Relaxed structures from a DFT study of Zn on Ga's site in free-standing monolayer GaTe

They can include metastable forms and reference structures, such as a clean host or a free molecule. Learned potentials proposed many of the starting structures, and made any amorphous part.

A slab (Ga71Te72Zn, net moment 1 μB), relaxed in HSE06:
144
Lattice="24.5458 0 0 -12.2729 21.2573 0 0 0 21" pbc="T T F"
Te 4.096 2.365 8.027
Te 8.182 2.363 8.015
Te 12.273 2.363 8.01
Te 16.364 2.362 8.014
Te 20.45 2.365 8.03
Te -2.046 5.91 8.015
Te 2.046 5.911 8.016
Te 6.137 5.905 8.015
Te 10.227 5.905 8.011
Te 14.318 5.905 8.012
Te 18.409 5.905 8.015
Te -4.092 9.448 8.012
Te 0 9.445 8.017
Te 4.091 9.449 8.011
Te 8.183 9.447 8.01
Te 12.273 9.448 8.012
Te 16.363 9.447 8.01
Te -6.136 12.99 8.009
Te -2.046 12.991 8.011
Te 2.045 12.991 8.01
Te 6.136 12.99 8.01
Te 10.228 12.99 8.013
Te 14.318 12.99 8.015
Te -8.178 16.53 8.018
Te -4.093 16.534 8.017
Te 0 16.533 8.011
Te 4.092 16.534 8.016
Te 8.176 16.529 8.014
Te 12.273 16.528 8.027
Te -6.132 20.074 8.016
Te -2.045 20.077 8.011
Te 2.044 20.076 8.009
Te 6.13 20.074 8.014
Te 0 2.375 8.112
Te -10.217 20.07 8.113
Te 10.216 20.07 8.108
Ga -0.002 -0.001 9.324
Ga 4.13 0.015 9.301
Ga 8.187 0.001 9.269
Ga 12.273 0.001 9.262
Ga 16.358 0.001 9.267
Ga 20.415 0.012 9.299
Ga 6.144 3.547 9.274
Ga 10.229 3.544 9.264
Ga 14.317 3.543 9.264
Ga 18.401 3.548 9.275
Ga 2.078 3.57 9.302
Ga 22.469 3.57 9.3
Ga -4.094 7.089 9.268
Ga 0 7.086 9.276
Ga 4.094 7.09 9.269
Ga 8.183 7.087 9.264
Ga 12.272 7.085 9.264
Ga 16.363 7.087 9.266
Ga -6.138 10.629 9.262
Ga -2.046 10.63 9.265
Ga 2.047 10.63 9.264
Ga 6.137 10.628 9.262
Ga 10.227 10.627 9.264
Ga 14.319 10.627 9.265
Ga -8.179 14.165 9.269
Ga -4.092 14.17 9.264
Ga 0 14.171 9.263
Ga 4.091 14.17 9.263
Ga 8.18 14.166 9.267
Ga 12.272 14.162 9.273
Ga -6.135 17.715 9.278
Ga -2.044 17.716 9.265
Ga 2.044 17.716 9.263
Ga 6.135 17.714 9.276
Ga 10.219 17.673 9.299
Ga 14.325 17.673 9.301
Ga 8.193 -0.001 11.721
Ga 12.273 0.002 11.714
Ga 16.354 -0.001 11.719
Ga 6.14 3.545 11.728
Ga 10.23 3.544 11.716
Ga 14.316 3.544 11.717
Ga 18.406 3.545 11.728
Ga -4.095 7.095 11.721
Ga 0.001 7.09 11.73
Ga 4.095 7.096 11.722
Ga 8.184 7.087 11.717
Ga 12.273 7.086 11.716
Ga 16.362 7.087 11.718
Ga -6.138 10.627 11.714
Ga -2.048 10.631 11.717
Ga 2.048 10.632 11.717
Ga 6.138 10.628 11.714
Ga 10.228 10.626 11.716
Ga 14.318 10.626 11.718
Ga -8.176 14.163 11.721
Ga -4.089 14.169 11.716
Ga 0 14.172 11.716
Ga 4.089 14.169 11.716
Ga 8.175 14.164 11.72
Ga 12.273 14.169 11.726
Ga -6.133 17.713 11.732
Ga -2.043 17.715 11.718
Ga 2.042 17.714 11.715
Ga 6.134 17.712 11.73
Ga -2.056 3.57 11.752
Ga 2.058 3.571 11.754
Ga -10.211 17.693 11.753
Ga 10.208 17.69 11.751
Ga -8.154 21.254 11.753
Ga 8.154 21.252 11.751
Zn 0.002 0 11.922
Te 0.002 2.422 12.952
Te 4.102 2.368 12.99
Te 8.189 2.362 12.971
Te 12.273 2.362 12.969
Te 16.357 2.361 12.971
Te 20.445 2.367 12.986
Te -2.056 5.934 12.989
Te 2.057 5.935 12.991
Te 6.14 5.911 12.972
Te 10.229 5.906 12.969
Te 14.317 5.906 12.969
Te 18.406 5.91 12.973
Te 8.182 9.448 12.969
Te 12.273 9.446 12.969
Te 16.363 9.448 12.97
Te -4.094 9.455 12.971
Te 0 9.456 12.97
Te 4.095 9.455 12.97
Te -6.132 12.984 12.969
Te -2.044 12.992 12.97
Te 2.044 12.991 12.97
Te 6.132 12.984 12.969
Te 10.224 12.985 12.97
Te 14.321 12.985 12.972
Te -8.163 16.51 12.989
Te -4.084 16.53 12.971
Te 0 16.532 12.97
Te 4.084 16.529 12.968
Te 8.161 16.509 12.99
Te 12.272 16.522 12.988
Te -10.174 20.046 12.955
Te 10.176 20.045 12.95
Te -6.105 20.072 12.99
Te -2.037 20.076 12.97
Te 2.038 20.076 12.968
Te 6.106 20.071 12.989

A slab (Ga71Te72Zn, net moment 1 μB), relaxed in HSE06:
144
Lattice="24.5458 0 0 -12.2729 21.2573 0 0 0 21" pbc="T T F"
Te 4.092 2.362 8.035
Te 8.179 2.362 8.017
Te 12.27 2.363 8.005
Te 16.362 2.363 8.007
Te 20.453 2.363 8.023
Te -2.045 5.909 8.01
Te 2.046 5.908 8.015
Te 6.136 5.904 8.014
Te 10.226 5.905 8.006
Te 14.316 5.906 8.003
Te 18.408 5.906 8.006
Te -4.092 9.45 8.004
Te -0.001 9.446 8.011
Te 4.091 9.449 8.005
Te 8.182 9.448 8.006
Te 12.272 9.449 8.006
Te 16.362 9.45 8.005
Te -6.137 12.992 8.01
Te -2.047 12.993 8.007
Te 2.044 12.992 8.005
Te 6.136 12.991 8.005
Te 10.228 12.992 8.013
Te 14.318 12.993 8.016
Te -8.179 16.532 8.026
Te -4.096 16.537 8.021
Te -0.003 16.535 8.007
Te 4.093 16.535 8.011
Te 8.18 16.532 8.015
Te 12.273 16.532 8.035
Te -6.133 20.075 8.026
Te -2.047 20.077 8.01
Te 2.043 20.076 8.004
Te 6.133 20.074 8.01
Te 0.002 2.366 8.119
Te -10.219 20.071 8.125
Te 10.225 20.073 8.119
Ga 4.129 0.014 9.312
Ga 8.189 0.001 9.272
Ga 12.273 0.002 9.258
Ga 16.358 0.001 9.26
Ga 20.416 0.014 9.297
Ga 6.142 3.548 9.277
Ga 10.228 3.545 9.262
Ga 14.316 3.545 9.256
Ga 18.402 3.547 9.264
Ga 2.074 3.57 9.306
Ga 22.469 3.569 9.297
Ga -4.095 7.091 9.26
Ga -0.001 7.087 9.271
Ga 4.093 7.092 9.265
Ga 8.183 7.088 9.261
Ga 12.272 7.086 9.257
Ga 16.361 7.087 9.256
Ga -6.138 10.628 9.258
Ga -2.048 10.63 9.259
Ga 2.046 10.63 9.258
Ga 6.136 10.629 9.256
Ga 10.226 10.627 9.261
Ga 14.317 10.627 9.261
Ga -8.179 14.165 9.272
Ga -4.092 14.17 9.265
Ga -0.001 14.172 9.259
Ga 4.09 14.17 9.258
Ga 8.178 14.167 9.264
Ga 12.272 14.164 9.276
Ga -6.136 17.714 9.286
Ga -2.044 17.716 9.265
Ga 2.043 17.716 9.259
Ga 6.135 17.715 9.27
Ga 10.219 17.676 9.305
Ga 14.325 17.675 9.311
Ga 0.003 -0.001 9.354
Ga 8.192 -0.002 11.725
Ga 12.272 0.002 11.71
Ga 16.352 -0.001 11.712
Ga 6.138 3.544 11.729
Ga 10.228 3.545 11.714
Ga 14.315 3.545 11.709
Ga 18.404 3.546 11.717
Ga -2.057 3.569 11.75
Ga -4.095 7.097 11.712
Ga -0.001 7.09 11.724
Ga 4.094 7.097 11.717
Ga 8.183 7.087 11.713
Ga 12.272 7.086 11.71
Ga 16.36 7.088 11.709
Ga -6.138 10.629 11.71
Ga -2.048 10.632 11.711
Ga 2.046 10.632 11.711
Ga 6.136 10.629 11.709
Ga 10.227 10.627 11.713
Ga 14.317 10.627 11.714
Ga -8.176 14.164 11.724
Ga -4.091 14.17 11.717
Ga -0.001 14.173 11.711
Ga 4.088 14.169 11.711
Ga 8.174 14.163 11.717
Ga 12.273 14.17 11.729
Ga -6.135 17.714 11.74
Ga -2.044 17.716 11.717
Ga 2.041 17.715 11.711
Ga 6.132 17.713 11.724
Ga 2.054 3.568 11.758
Ga -10.212 17.694 11.763
Ga 10.21 17.694 11.758
Ga -8.156 21.255 11.764
Ga 8.154 21.254 11.75
Zn 0.002 0 11.952
Te -0.003 2.428 12.964
Te 4.1 2.37 12.995
Te 8.189 2.363 12.972
Te 12.273 2.363 12.963
Te 16.357 2.363 12.962
Te 20.441 2.37 12.982
Te -2.059 5.936 12.982
Te 2.056 5.938 12.986
Te 6.139 5.912 12.969
Te 10.229 5.907 12.965
Te 14.317 5.906 12.961
Te 18.405 5.911 12.962
Te 8.181 9.449 12.964
Te 12.272 9.446 12.965
Te 16.363 9.447 12.963
Te -4.095 9.455 12.964
Te -0.001 9.457 12.964
Te 4.093 9.457 12.965
Te -6.132 12.982 12.97
Te -2.044 12.991 12.966
Te 2.043 12.992 12.963
Te 6.13 12.984 12.965
Te 10.222 12.985 12.969
Te 14.321 12.984 12.972
Te -8.164 16.507 12.996
Te -4.083 16.529 12.973
Te 0 16.532 12.966
Te 4.082 16.53 12.964
Te 8.159 16.508 12.986
Te 12.271 16.521 12.995
Te -10.174 20.045 12.97
Te 10.169 20.046 12.965
Te -6.105 20.074 12.997
Te -2.035 20.077 12.97
Te 2.037 20.077 12.964
Te 6.103 20.073 12.982

A slab (Ga71Te72Zn, charge -1), relaxed in HSE06:
144
Lattice="24.5458 0 0 -12.2729 21.2573 0 0 0 21" pbc="T T F"
Te 0 2.344 7.964
Te 4.073 2.352 8.011
Te 8.174 2.361 7.978
Te 12.273 2.362 7.974
Te 16.372 2.361 7.979
Te 20.473 2.352 8.011
Te -2.044 5.892 7.993
Te 2.044 5.892 7.992
Te 6.132 5.898 7.978
Te 10.226 5.904 7.974
Te 14.32 5.904 7.974
Te 18.414 5.898 7.978
Te -4.09 9.445 7.971
Te 0 9.442 7.976
Te 4.09 9.445 7.972
Te 8.182 9.448 7.974
Te 12.273 9.45 7.974
Te 16.364 9.448 7.974
Te -6.138 12.993 7.971
Te -2.046 12.99 7.971
Te 2.046 12.99 7.972
Te 6.138 12.993 7.972
Te 10.231 12.998 7.979
Te 14.315 12.998 7.978
Te -8.192 16.541 7.993
Te -4.096 16.536 7.976
Te 0 16.535 7.971
Te 4.096 16.536 7.976
Te 8.192 16.541 7.993
Te 12.273 16.554 8.011
Te -10.243 20.085 7.964
Te -6.148 20.081 7.993
Te -2.048 20.077 7.971
Te 2.048 20.077 7.972
Te 6.148 20.081 7.993
Te 10.243 20.085 7.964
Ga 6.12 3.533 9.236
Ga 10.221 3.538 9.223
Ga 14.325 3.538 9.223
Ga 18.426 3.534 9.236
Ga -4.084 7.081 9.228
Ga 0 7.077 9.235
Ga 4.084 7.081 9.228
Ga 8.175 7.083 9.223
Ga 12.273 7.086 9.221
Ga 16.371 7.083 9.223
Ga -6.133 10.631 9.22
Ga -2.045 10.626 9.222
Ga 2.045 10.626 9.222
Ga 6.133 10.631 9.221
Ga 10.227 10.636 9.223
Ga 14.319 10.636 9.223
Ga -8.182 14.18 9.228
Ga -4.093 14.174 9.222
Ga 0 14.172 9.219
Ga 4.093 14.174 9.222
Ga 8.183 14.18 9.229
Ga 12.273 14.19 9.236
Ga -6.144 17.719 9.235
Ga -2.048 17.715 9.222
Ga 2.048 17.715 9.222
Ga 6.144 17.719 9.236
Ga -4.098 21.253 9.228
Ga 0 21.253 9.221
Ga 4.099 21.253 9.229
Ga -2.005 3.519 9.256
Ga 2.005 3.519 9.256
Ga -10.228 17.762 9.256
Ga 10.228 17.762 9.256
Ga -8.223 21.233 9.256
Ga 8.223 21.234 9.256
Ga 0 0.001 9.396
Ga -1.994 3.52 11.715
Ga 1.994 3.52 11.715
Ga 6.119 3.533 11.687
Ga 10.222 3.539 11.676
Ga 14.324 3.539 11.676
Ga 18.427 3.533 11.687
Ga -4.085 7.086 11.679
Ga 0 7.08 11.688
Ga 4.085 7.086 11.679
Ga 8.175 7.083 11.676
Ga 12.273 7.086 11.674
Ga 16.371 7.083 11.676
Ga -6.133 10.631 11.673
Ga -2.045 10.627 11.675
Ga 2.045 10.627 11.675
Ga 6.133 10.631 11.673
Ga 10.227 10.636 11.676
Ga 14.319 10.636 11.676
Ga -8.178 14.176 11.679
Ga -4.092 14.173 11.674
Ga 0 14.171 11.672
Ga 4.092 14.173 11.675
Ga 8.179 14.176 11.68
Ga 12.273 14.192 11.687
Ga -6.142 17.717 11.688
Ga -2.047 17.714 11.675
Ga 2.047 17.714 11.675
Ga 6.142 17.717 11.689
Ga -10.221 17.771 11.715
Ga 10.222 17.771 11.715
Ga -8.227 21.224 11.716
Ga 8.228 21.224 11.715
Ga -4.093 21.252 11.679
Ga 0 21.253 11.673
Ga 4.094 21.252 11.68
Zn 0.001 -0.001 11.831
Te 4.083 2.357 12.934
Te 8.182 2.36 12.929
Te 12.273 2.36 12.921
Te 16.364 2.36 12.93
Te 20.463 2.357 12.934
Te -2.054 5.915 12.933
Te 2.054 5.915 12.933
Te 6.135 5.905 12.929
Te 10.227 5.905 12.923
Te 14.319 5.905 12.923
Te 18.411 5.905 12.929
Te 8.181 9.448 12.922
Te 12.273 9.448 12.923
Te 16.365 9.448 12.921
Te -4.092 9.452 12.926
Te 0 9.453 12.928
Te 4.092 9.452 12.927
Te -6.133 12.987 12.926
Te -2.044 12.991 12.922
Te 2.045 12.991 12.922
Te 6.133 12.987 12.927
Te 10.226 12.992 12.93
Te 14.32 12.992 12.929
Te -8.177 16.521 12.933
Te -4.086 16.531 12.927
Te 0 16.532 12.922
Te 4.086 16.531 12.928
Te 8.177 16.521 12.933
Te 12.273 16.543 12.934
Te -6.123 20.078 12.933
Te -2.04 20.075 12.926
Te 2.041 20.075 12.927
Te 6.124 20.078 12.933
Te 0 2.405 13.035
Te -10.19 20.055 13.036
Te 10.19 20.055 13.035

A slab (Ga71Te72Zn, charge +1), relaxed in rev-vdW-DF2:
144
Lattice="24.6431 0 0 -12.3216 21.3416 0 0 0 21" pbc="T T F"
Te 4.127 2.383 8
Te 8.221 2.373 7.978
Te 12.321 2.373 7.979
Te 16.422 2.373 7.978
Te 20.516 2.384 8
Te -2.056 5.947 7.979
Te 2.055 5.946 7.979
Te 6.164 5.933 7.979
Te 10.269 5.929 7.978
Te 14.374 5.929 7.978
Te 18.478 5.934 7.979
Te -4.108 9.487 7.979
Te 0 9.484 7.985
Te 4.107 9.487 7.979
Te 8.215 9.484 7.979
Te 12.321 9.483 7.977
Te 16.427 9.484 7.979
Te -6.159 13.041 7.978
Te -2.053 13.042 7.978
Te 2.053 13.042 7.978
Te 6.159 13.04 7.978
Te 10.265 13.035 7.976
Te 14.377 13.035 7.976
Te -8.2 16.588 7.977
Te -4.108 16.599 7.983
Te 0 16.599 7.978
Te 4.108 16.599 7.983
Te 8.199 16.587 7.977
Te 12.322 16.576 7.998
Te -6.145 20.149 7.978
Te 6.143 20.149 7.978
Te -2.052 20.156 7.978
Te 2.051 20.156 7.978
Te 0 2.393 8.168
Te -10.25 20.145 8.167
Te 10.249 20.145 8.166
Ga -0.002 0 9.337
Ga 4.19 0.03 9.294
Ga 8.23 0.006 9.263
Ga 12.321 0.003 9.256
Ga 16.412 0.006 9.263
Ga 20.452 0.031 9.292
Ga 2.122 3.614 9.295
Ga 6.192 3.575 9.27
Ga 10.273 3.562 9.259
Ga 14.369 3.562 9.259
Ga 18.45 3.576 9.269
Ga 22.52 3.615 9.295
Ga 0 7.123 9.273
Ga 4.121 7.125 9.264
Ga 8.221 7.116 9.259
Ga 12.321 7.114 9.258
Ga 16.421 7.117 9.259
Ga 20.522 7.125 9.264
Ga -2.056 10.674 9.26
Ga 2.056 10.674 9.26
Ga 6.163 10.669 9.256
Ga 10.269 10.663 9.258
Ga 14.373 10.663 9.258
Ga 18.479 10.669 9.256
Ga -4.106 14.224 9.259
Ga 0 14.228 9.258
Ga 4.106 14.224 9.259
Ga 8.211 14.209 9.262
Ga 12.321 14.19 9.267
Ga 16.431 14.21 9.261
Ga 10.252 17.696 9.292
Ga 14.39 17.696 9.294
Ga -6.153 17.78 9.271
Ga -2.05 17.785 9.259
Ga 2.05 17.785 9.259
Ga 6.152 17.78 9.271
Ga 8.235 0.004 11.72
Ga 12.321 0.003 11.714
Ga 16.408 0.004 11.72
Ga 6.189 3.574 11.727
Ga 10.273 3.562 11.717
Ga 14.37 3.562 11.717
Ga 18.454 3.574 11.726
Ga 0 7.126 11.731
Ga 4.121 7.13 11.721
Ga 8.221 7.116 11.717
Ga 12.321 7.114 11.715
Ga 16.421 7.116 11.717
Ga 20.522 7.13 11.721
Ga -2.056 10.676 11.717
Ga 2.056 10.675 11.717
Ga 6.164 10.669 11.714
Ga 10.27 10.663 11.716
Ga 14.373 10.663 11.716
Ga 18.479 10.669 11.714
Ga -4.105 14.224 11.716
Ga 0 14.228 11.715
Ga 4.105 14.223 11.716
Ga 8.207 14.206 11.719
Ga 12.322 14.195 11.724
Ga 16.436 14.207 11.718
Ga -6.151 17.779 11.728
Ga -2.049 17.784 11.716
Ga 2.048 17.784 11.716
Ga 6.15 17.779 11.728
Ga 4.181 0.014 11.757
Ga 20.462 0.015 11.755
Ga 2.103 3.614 11.757
Ga 22.542 3.613 11.758
Ga 10.243 17.714 11.755
Ga 14.401 17.715 11.757
Zn 0 0 11.946
Te 0 2.434 12.893
Te -10.213 20.125 12.893
Te 10.212 20.124 12.889
Te 4.134 2.387 13.014
Te 8.227 2.372 13.004
Te 12.322 2.372 12.994
Te 16.416 2.372 13.003
Te 20.509 2.386 13.013
Te 6.168 5.939 13.004
Te 10.27 5.93 12.997
Te 14.373 5.93 12.997
Te 18.475 5.939 13.004
Te -2.067 5.971 13.024
Te 2.067 5.971 13.023
Te -4.111 9.494 12.997
Te 0 9.495 12.999
Te 4.111 9.494 12.997
Te 8.215 9.485 12.993
Te 12.322 9.482 12.996
Te 16.428 9.485 12.993
Te -6.155 13.034 12.996
Te -2.052 13.044 12.996
Te 2.052 13.044 12.996
Te 6.155 13.034 12.996
Te 10.263 13.031 13.002
Te 14.381 13.031 13.002
Te -8.184 16.565 13.02
Te -4.099 16.594 12.998
Te 0 16.597 12.996
Te 4.099 16.594 12.998
Te 8.184 16.566 13.02
Te 12.321 16.568 13.011
Te -6.117 20.146 13.022
Te 6.117 20.146 13.021
Te -2.044 20.155 12.996
Te 2.044 20.155 12.996

A slab (Ga71Te72Zn, net moment 1 μB), relaxed in rev-vdW-DF2:
144
Lattice="24.6431 0 0 -12.3216 21.3416 0 0 0 21" pbc="T T F"
Te 4.111 2.373 8.004
Te 8.216 2.372 7.99
Te 12.322 2.372 7.988
Te 16.426 2.372 7.989
Te 20.531 2.375 8.003
Te -2.055 5.936 7.988
Te 2.055 5.935 7.989
Te 6.162 5.929 7.989
Te 10.268 5.928 7.988
Te 14.375 5.928 7.988
Te 18.481 5.929 7.99
Te -4.108 9.487 7.986
Te 0 9.484 7.992
Te 4.108 9.487 7.987
Te 8.215 9.484 7.988
Te 12.321 9.484 7.988
Te 16.428 9.484 7.988
Te -6.159 13.041 7.986
Te -2.053 13.042 7.988
Te 2.053 13.042 7.988
Te 6.159 13.041 7.986
Te 10.267 13.04 7.988
Te 14.376 13.04 7.988
Te -8.209 16.594 7.988
Te -4.108 16.599 7.991
Te 0 16.599 7.988
Te 4.107 16.599 7.991
Te 8.208 16.593 7.987
Te 12.321 16.593 8.001
Te -6.153 20.153 7.988
Te -2.052 20.156 7.987
Te 2.052 20.155 7.987
Te 6.153 20.154 7.988
Te -0.001 2.372 8.083
Te -10.27 20.155 8.082
Te 10.269 20.156 8.08
Ga 4.136 0.004 9.287
Ga 8.22 0 9.267
Ga 12.322 0 9.264
Ga 16.423 0 9.267
Ga 20.507 0.006 9.286
Ga 2.076 3.58 9.29
Ga 6.168 3.561 9.272
Ga 10.269 3.557 9.266
Ga 14.374 3.558 9.267
Ga 18.474 3.561 9.272
Ga 22.567 3.582 9.29
Ga -4.111 7.119 9.268
Ga 0 7.115 9.273
Ga 4.111 7.119 9.267
Ga 8.215 7.114 9.266
Ga 12.321 7.114 9.266
Ga 16.427 7.114 9.267
Ga -6.162 10.67 9.264
Ga -2.055 10.672 9.266
Ga 2.055 10.672 9.266
Ga 6.162 10.671 9.264
Ga 10.268 10.669 9.266
Ga 14.374 10.67 9.266
Ga -8.212 14.222 9.266
Ga -4.107 14.226 9.266
Ga 0 14.228 9.266
Ga 4.107 14.226 9.266
Ga 8.212 14.223 9.267
Ga 12.321 14.218 9.271
Ga -6.161 17.784 9.272
Ga -2.053 17.785 9.266
Ga 2.052 17.785 9.266
Ga 6.16 17.784 9.271
Ga 10.258 17.755 9.286
Ga 14.383 17.753 9.289
Ga 0 0.002 9.395
Ga 8.225 -0.001 11.724
Ga 12.322 0 11.721
Ga 16.419 -0.001 11.724
Ga -2.059 3.581 11.75
Ga 2.061 3.58 11.75
Ga 6.168 3.561 11.729
Ga 10.269 3.558 11.723
Ga 14.374 3.558 11.724
Ga 18.475 3.56 11.729
Ga -4.112 7.123 11.724
Ga -0.001 7.116 11.731
Ga 4.111 7.124 11.724
Ga 8.216 7.114 11.723
Ga 12.322 7.114 11.723
Ga 16.427 7.114 11.724
Ga -6.162 10.671 11.721
Ga -2.055 10.673 11.723
Ga 2.055 10.673 11.723
Ga 6.161 10.671 11.721
Ga 10.268 10.67 11.723
Ga 14.374 10.67 11.723
Ga -8.209 14.22 11.723
Ga -4.107 14.226 11.723
Ga 0 14.228 11.723
Ga 4.107 14.226 11.723
Ga 8.209 14.22 11.724
Ga 12.321 14.221 11.727
Ga -10.252 17.768 11.749
Ga -6.159 17.783 11.73
Ga -2.051 17.785 11.723
Ga 2.051 17.785 11.723
Ga 6.158 17.782 11.729
Ga 10.252 17.767 11.746
Ga -8.189 21.337 11.747
Ga 8.19 21.339 11.746
Zn 0.001 0 11.9
Te 0 2.42 12.974
Te 4.117 2.376 13.008
Te 8.22 2.371 13.003
Te 12.322 2.371 12.999
Te 16.424 2.37 13.003
Te 20.527 2.376 13.007
Te 6.163 5.933 13.003
Te 10.269 5.929 13.001
Te 14.374 5.929 13.001
Te 18.48 5.933 13.003
Te -2.065 5.956 13.014
Te 2.064 5.955 13.014
Te -4.111 9.491 13.001
Te 0 9.491 13
Te 4.111 9.491 13.001
Te 8.214 9.485 12.999
Te 12.321 9.484 13.001
Te 16.428 9.485 12.999
Te -6.158 13.036 13.001
Te -2.053 13.043 13.001
Te 2.053 13.043 13.001
Te 6.157 13.037 13.001
Te 10.265 13.038 13.002
Te 14.378 13.038 13.002
Te -8.197 16.577 13.012
Te -4.102 16.596 13
Te 0 16.598 13.001
Te 4.102 16.596 13.001
Te 8.198 16.578 13.011
Te 12.321 16.589 13.006
Te -10.225 20.133 12.972
Te 10.226 20.133 12.969
Te -6.133 20.152 13.013
Te -2.047 20.155 13.001
Te 2.047 20.155 13.001
Te 6.135 20.152 13.011

A slab (Ga71Te72Zn, charge -1), relaxed in rev-vdW-DF2:
144
Lattice="24.6431 0 0 -12.3216 21.3416 0 0 0 21" pbc="T T F"
Te 0 2.347 7.946
Te -10.29 20.169 7.945
Te 10.29 20.169 7.946
Te 4.093 2.363 7.99
Te 8.209 2.371 7.968
Te 12.322 2.371 7.969
Te 16.434 2.371 7.968
Te 20.55 2.363 7.99
Te -2.053 5.918 7.977
Te 2.053 5.919 7.977
Te 6.157 5.924 7.968
Te 10.267 5.928 7.97
Te 14.376 5.928 7.97
Te 18.486 5.924 7.969
Te -4.106 9.484 7.965
Te 0 9.483 7.968
Te 4.106 9.485 7.966
Te 8.214 9.486 7.97
Te 12.321 9.487 7.97
Te 16.429 9.485 7.97
Te -6.161 13.043 7.965
Te -2.054 13.042 7.968
Te 2.054 13.042 7.969
Te 6.161 13.043 7.966
Te 10.27 13.047 7.968
Te 14.373 13.047 7.968
Te -8.223 16.605 7.977
Te -4.109 16.6 7.968
Te 0 16.599 7.968
Te 4.109 16.6 7.968
Te 8.223 16.605 7.977
Te 12.322 16.616 7.989
Te -6.17 20.16 7.977
Te -2.055 20.156 7.965
Te 2.055 20.156 7.965
Te 6.17 20.16 7.977
Ga 6.145 3.548 9.248
Ga 18.498 3.548 9.248
Ga 10.262 3.553 9.243
Ga 14.381 3.553 9.243
Ga -4.1 7.109 9.243
Ga 0 7.106 9.246
Ga 4.1 7.109 9.243
Ga 8.207 7.111 9.243
Ga 12.321 7.114 9.244
Ga 16.436 7.111 9.243
Ga -6.157 10.673 9.241
Ga -2.053 10.668 9.242
Ga 2.052 10.668 9.242
Ga 6.157 10.673 9.242
Ga 10.267 10.679 9.244
Ga 14.376 10.679 9.243
Ga -8.215 14.237 9.243
Ga -4.109 14.23 9.242
Ga 0 14.228 9.243
Ga 4.109 14.23 9.243
Ga 8.215 14.237 9.243
Ga 12.321 14.246 9.247
Ga -6.168 17.789 9.246
Ga -2.056 17.786 9.242
Ga 2.057 17.785 9.242
Ga 6.168 17.789 9.246
Ga -4.115 21.338 9.243
Ga 0 21.337 9.241
Ga 4.115 21.338 9.243
Ga -2.012 3.532 9.257
Ga 2.011 3.532 9.257
Ga -10.269 17.834 9.256
Ga 10.269 17.834 9.256
Ga -8.257 21.318 9.256
Ga 8.257 21.318 9.257
Ga 0 0.001 9.419
Ga -2.004 3.532 11.72
Ga 2.003 3.532 11.721
Ga 6.144 3.547 11.704
Ga 18.499 3.547 11.704
Ga 10.261 3.553 11.701
Ga 14.382 3.553 11.701
Ga -4.101 7.113 11.699
Ga 0 7.107 11.704
Ga 4.101 7.113 11.7
Ga 8.207 7.111 11.701
Ga 12.322 7.114 11.701
Ga 16.436 7.111 11.701
Ga -6.157 10.673 11.699
Ga -2.053 10.669 11.7
Ga 2.053 10.669 11.7
Ga 6.157 10.673 11.699
Ga 10.267 10.679 11.701
Ga 14.376 10.679 11.701
Ga -8.212 14.234 11.699
Ga -4.109 14.23 11.7
Ga 0 14.228 11.7
Ga 4.109 14.23 11.7
Ga 8.212 14.234 11.7
Ga 12.322 14.248 11.704
Ga -10.264 17.84 11.719
Ga -6.167 17.788 11.704
Ga -2.056 17.785 11.7
Ga 2.056 17.785 11.7
Ga 6.167 17.788 11.705
Ga 10.265 17.841 11.72
Ga -8.26 21.311 11.72
Ga -4.111 21.337 11.699
Ga 0 21.337 11.698
Ga 4.111 21.337 11.699
Ga 8.261 21.311 11.72
Zn 0 0.001 11.841
Te 4.096 2.365 12.97
Te 8.211 2.369 12.976
Te 12.321 2.37 12.972
Te 16.432 2.369 12.976
Te 20.547 2.365 12.97
Te -2.06 5.932 12.972
Te 2.06 5.932 12.973
Te 6.157 5.927 12.976
Te 10.267 5.928 12.974
Te 14.376 5.928 12.974
Te 18.486 5.927 12.976
Te -4.108 9.487 12.976
Te 0 9.487 12.975
Te 4.108 9.487 12.976
Te 8.213 9.486 12.972
Te 12.322 9.487 12.974
Te 16.43 9.486 12.972
Te -6.159 13.04 12.976
Te -2.054 13.042 12.974
Te 2.054 13.042 12.974
Te 6.159 13.04 12.976
Te 10.268 13.046 12.976
Te 14.375 13.046 12.976
Te -8.214 16.592 12.972
Te -4.106 16.598 12.976
Te 0 16.599 12.974
Te 4.106 16.598 12.976
Te 8.214 16.592 12.972
Te 12.322 16.613 12.969
Te -6.154 20.159 12.972
Te -2.051 20.156 12.975
Te 2.051 20.156 12.975
Te 6.154 20.159 12.972
Te 0 2.399 13.054
Te -10.243 20.142 13.053
Te 10.244 20.142 13.054
